Relaxed structures: R-3m CuInO2(01-12) on Pnma Mg2SiO4(100)

3 cells of CuInO2(01-12) on 2 of Mg2SiO4(100), with [01-1-1] along [010]; the film is strained by −2.5% and −4.2% in the plane and +4.0% along its normal. The learned potential PET-MAD placed the film on the substrate, for up to three pairs of terminations. DFT then relaxed up to 6 Å on each side of the interface, with the rest of the substrate held and the rest of the film rigid, and the same atoms of each slab alone.

The interface (27 Cu, 27 In, 32 Mg, 118 O and 16 Si atoms), relaxed in r2SCAN+rVV10:
220
Lattice="0 5.9408 0 -9.4787 0 0 0 0 57.6" pbc="T T F"
Mg -7.301 4.458 6.57
Mg -2.562 4.458 6.57
O -8.155 0.153 6.784
O -3.416 0.153 6.784
O -8.153 2.82 6.786
O -3.414 2.82 6.786
Si -7.503 1.486 7.458
Si -2.764 1.486 7.458
O -5.915 1.486 7.616
O -1.175 1.486 7.616
O -6.012 4.456 7.962
O -1.272 4.456 7.962
Mg -4.775 0.046 8.446
Mg -0.036 0.046 8.446
Mg -4.774 2.926 8.446
Mg -0.035 2.926 8.446
O -8.211 1.485 8.977
O -3.471 1.485 8.977
O -8.364 4.456 9.361
O -3.624 4.456 9.361
Si -6.756 4.456 9.466
Si -2.016 4.456 9.466
O -6.049 3.16 10.151
O -1.31 3.16 10.151
O -6.048 5.751 10.154
O -1.308 5.751 10.154
Mg -7.089 1.485 10.696
Mg -2.35 1.485 10.696
Mg -9.43 4.456 11.266
Mg -4.69 4.456 11.266
O -8.416 0.187 11.873
O -3.677 0.187 11.873
O -8.416 2.784 11.873
O -3.677 2.784 11.873
Si -9.132 1.485 12.576
O -6.008 1.485 12.6
Si -4.392 1.485 12.576
O -1.268 1.485 12.6
O -5.793 4.456 12.978
O -1.053 4.456 12.978
Mg -7.109 0 13.527
Mg -2.37 0 13.527
Mg -7.109 2.97 13.527
Mg -2.37 2.97 13.527
O -8.425 1.485 14.076
O -3.686 1.485 14.076
O -8.21 4.456 14.453
Si -5.087 4.456 14.478
O -3.471 4.456 14.453
Si -0.347 4.456 14.478
O -5.802 3.157 15.181
O -1.063 3.157 15.181
O -5.802 5.754 15.181
O -1.063 5.754 15.181
Mg -4.78 1.485 15.789
Mg -0.041 1.485 15.789
Mg -7.15 4.456 16.323
Mg -2.41 4.456 16.323
O -8.172 0.187 16.93
O -3.432 0.187 16.93
O -8.172 2.784 16.93
O -3.432 2.784 16.93
Si -7.456 1.485 17.633
Si -2.717 1.485 17.633
O -5.841 1.485 17.658
O -1.101 1.485 17.658
O -6.056 4.456 18.035
O -1.316 4.456 18.035
Mg -4.739 0 18.585
Mg 0 0 18.585
Mg -4.739 2.97 18.585
Mg 0 2.97 18.585
O -8.162 1.485 19.134
O -3.423 1.485 19.134
O -8.377 4.456 19.511
Si -6.762 4.456 19.536
O -3.638 4.456 19.511
Si -2.022 4.456 19.536
O -6.046 3.157 20.239
O -1.307 3.157 20.239
O -6.046 5.754 20.239
O -1.307 5.754 20.239
Mg -7.051 1.49 20.845
Mg -2.337 1.482 20.842
Mg -9.449 4.47 21.401
Mg -4.714 4.456 21.418
O -3.682 0.188 21.949
O -8.407 0.204 21.951
O -8.408 2.808 21.995
O -3.69 2.772 21.964
Si -9.112 1.496 22.652
O -6.005 1.475 22.742
Si -4.391 1.474 22.669
O -1.243 1.475 22.744
O -1.046 4.507 23.144
O -5.821 4.523 23.191
Mg -2.362 2.966 23.645
Mg -7.152 5.899 23.628
Mg -2.423 5.88 23.642
Mg -7.113 3.004 23.731
O -3.652 1.447 24.15
O -8.382 1.464 24.158
O -3.456 4.38 24.435
O -8.258 4.498 24.595
Si -5.031 4.37 24.657
Si -0.384 4.439 24.666
O -5.725 3.033 25.235
O -1.054 3.103 25.268
O -1.083 5.723 25.449
Mg -0.16 1.5 25.592
O -5.469 5.606 25.612
Mg -4.772 1.492 25.77
O -3.353 1.06 27.183
O -6.313 1.172 27.433
O -0.03 1.222 27.479
In -1.675 5.796 27.707
In -4.855 5.623 27.863
In -7.92 0.021 28.042
Cu -3.235 2.693 28.018
Cu -6.437 2.782 28.199
Cu -0.006 2.867 28.243
O -3.186 4.457 28.482
O -0.053 4.643 28.528
O -6.474 4.524 28.645
O -1.694 0.412 29.933
O -4.8 0.364 29.999
O -7.965 0.437 30.14
Cu -4.793 2.082 30.629
Cu -1.675 2.113 30.594
Cu -7.99 2.146 30.727
In -3.225 5.064 30.672
In -0.109 5.123 30.697
In -6.38 5.078 30.752
O -1.653 3.783 31.344
O -8.003 3.829 31.375
O -4.797 3.76 31.359
O -6.398 5.588 32.844
O -3.239 5.588 32.844
O -0.079 5.588 32.844
Cu -6.399 1.33 33.5
Cu -3.239 1.33 33.5
Cu -0.079 1.33 33.5
In -7.978 4.3 33.501
In -4.818 4.3 33.501
In -1.659 4.3 33.501
O -6.398 3.012 34.158
O -3.239 3.012 34.158
O -0.079 3.012 34.158
O -7.978 4.716 35.666
O -4.818 4.716 35.666
O -1.659 4.716 35.666
Cu -7.978 0.458 36.323
Cu -4.819 0.458 36.323
Cu -1.659 0.458 36.323
In -6.398 3.428 36.323
In -3.238 3.428 36.323
In -0.079 3.428 36.323
O -7.978 2.14 36.98
O -4.818 2.14 36.98
O -1.659 2.14 36.98
O -6.398 3.845 38.489
O -3.239 3.845 38.489
O -0.079 3.845 38.489
In -7.978 2.557 39.145
In -4.818 2.557 39.145
In -1.659 2.557 39.145
Cu -6.399 5.528 39.145
Cu -3.239 5.528 39.145
Cu -0.079 5.528 39.145
O -6.398 1.269 39.803
O -3.239 1.269 39.803
O -0.079 1.269 39.803
O -7.978 2.974 41.311
O -4.818 2.974 41.311
O -1.659 2.974 41.311
In -6.398 1.685 41.968
In -3.238 1.685 41.968
In -0.079 1.685 41.968
Cu -7.978 4.656 41.967
Cu -4.819 4.656 41.967
Cu -1.659 4.656 41.967
O -7.978 0.398 42.625
O -4.818 0.398 42.625
O -1.659 0.398 42.625
O -6.398 2.102 44.133
O -3.239 2.102 44.133
O -0.079 2.102 44.133
In -7.978 0.814 44.79
In -4.818 0.814 44.79
In -1.659 0.814 44.79
Cu -6.399 3.785 44.79
Cu -3.239 3.785 44.79
Cu -0.079 3.785 44.79
O -6.398 5.467 45.447
O -3.239 5.467 45.447
O -0.079 5.467 45.447
O -7.977 1.348 46.907
O -4.817 1.348 46.907
O -1.658 1.348 46.907
Cu -7.975 3.047 47.518
Cu -4.815 3.047 47.518
Cu -1.656 3.047 47.518
In -6.397 0.095 47.605
In -3.237 0.095 47.605
In -0.078 0.095 47.605
O -7.976 4.728 48.186
O -4.817 4.728 48.186
O -1.657 4.728 48.186
O -6.396 0.509 49.788
O -3.236 0.509 49.788
O -0.077 0.509 49.788
Cu -6.396 2.252 50.343
Cu -3.236 2.252 50.343
Cu -0.077 2.252 50.343
In -7.976 5.041 50.332
In -4.816 5.041 50.332
In -1.657 5.041 50.332
O -6.396 3.927 51.06
O -3.237 3.927 51.06
O -0.077 3.927 51.06

The strained slab of R-3m CuInO2(01-12) alone (27 Cu, 27 In and 54 O atoms), relaxed in r2SCAN+rVV10:
108
Lattice="0 5.9408 0 -9.4787 0 0 0 0 38.4" pbc="T T F"
O -6.375 1.214 7.291
O -3.216 1.214 7.291
O -0.056 1.214 7.291
In -7.955 0.098 8.017
In -4.795 0.098 8.017
In -1.636 0.098 8.017
Cu -6.375 2.89 8
Cu -3.216 2.89 7.999
Cu -0.056 2.89 8
O -6.375 4.631 8.553
O -3.216 4.631 8.553
O -0.056 4.631 8.552
O -7.955 0.411 10.153
O -4.795 0.411 10.153
O -1.636 0.411 10.154
In -6.375 5.049 10.748
In -3.216 5.049 10.748
In -0.056 5.049 10.748
Cu -7.956 2.091 10.827
Cu -4.796 2.091 10.827
Cu -1.635 2.09 10.828
O -7.955 3.792 11.434
O -4.796 3.792 11.434
O -1.636 3.791 11.434
O -6.375 5.604 12.902
O -3.216 5.604 12.902
O -0.056 5.604 12.902
Cu -6.376 1.345 13.558
Cu -3.216 1.345 13.558
Cu -0.057 1.345 13.558
In -7.955 4.315 13.558
In -4.796 4.315 13.558
In -1.636 4.315 13.558
O -6.376 3.028 14.216
O -3.216 3.028 14.216
O -0.056 3.028 14.216
O -7.955 4.732 15.724
O -4.796 4.732 15.724
O -1.636 4.732 15.724
Cu -7.956 0.474 16.38
Cu -4.796 0.474 16.38
Cu -1.637 0.474 16.38
In -6.375 3.444 16.381
In -3.216 3.444 16.381
In -0.056 3.444 16.381
O -7.955 2.156 17.038
O -4.796 2.156 17.038
O -1.636 2.156 17.038
O -6.375 3.861 18.546
O -3.216 3.861 18.546
O -0.056 3.861 18.546
In -7.955 2.573 19.203
In -4.796 2.573 19.203
In -1.636 2.573 19.203
Cu -6.376 5.543 19.203
Cu -3.216 5.543 19.203
Cu -0.057 5.543 19.203
O -6.376 1.285 19.86
O -3.216 1.285 19.86
O -0.056 1.285 19.86
O -7.955 2.99 21.369
O -4.796 2.99 21.369
O -1.636 2.99 21.369
In -6.375 1.701 22.025
In -3.216 1.701 22.025
In -0.056 1.701 22.025
Cu -7.956 4.672 22.025
Cu -4.796 4.672 22.025
Cu -1.637 4.672 22.025
O -7.955 0.413 22.682
O -4.796 0.413 22.682
O -1.636 0.413 22.682
O -6.375 2.118 24.191
O -3.216 2.118 24.191
O -0.056 2.118 24.191
In -7.955 0.83 24.848
In -4.796 0.83 24.848
In -1.636 0.83 24.848
Cu -6.376 3.801 24.847
Cu -3.216 3.801 24.847
Cu -0.057 3.801 24.847
O -6.376 5.483 25.505
O -3.216 5.483 25.505
O -0.056 5.483 25.505
O -7.954 1.364 26.964
O -4.795 1.364 26.964
O -1.635 1.364 26.964
Cu -7.952 3.063 27.575
Cu -4.793 3.063 27.575
Cu -1.633 3.063 27.575
In -6.374 0.111 27.663
In -3.215 0.111 27.663
In -0.055 0.111 27.663
O -7.954 4.743 28.244
O -4.794 4.743 28.244
O -1.635 4.743 28.244
O -6.373 0.525 29.846
O -3.214 0.525 29.846
O -0.054 0.525 29.846
Cu -6.373 2.268 30.401
Cu -3.214 2.268 30.401
Cu -0.054 2.268 30.401
In -7.953 5.057 30.39
In -4.794 5.057 30.39
In -1.634 5.057 30.39
O -6.374 3.943 31.118
O -3.214 3.943 31.118
O -0.055 3.943 31.118
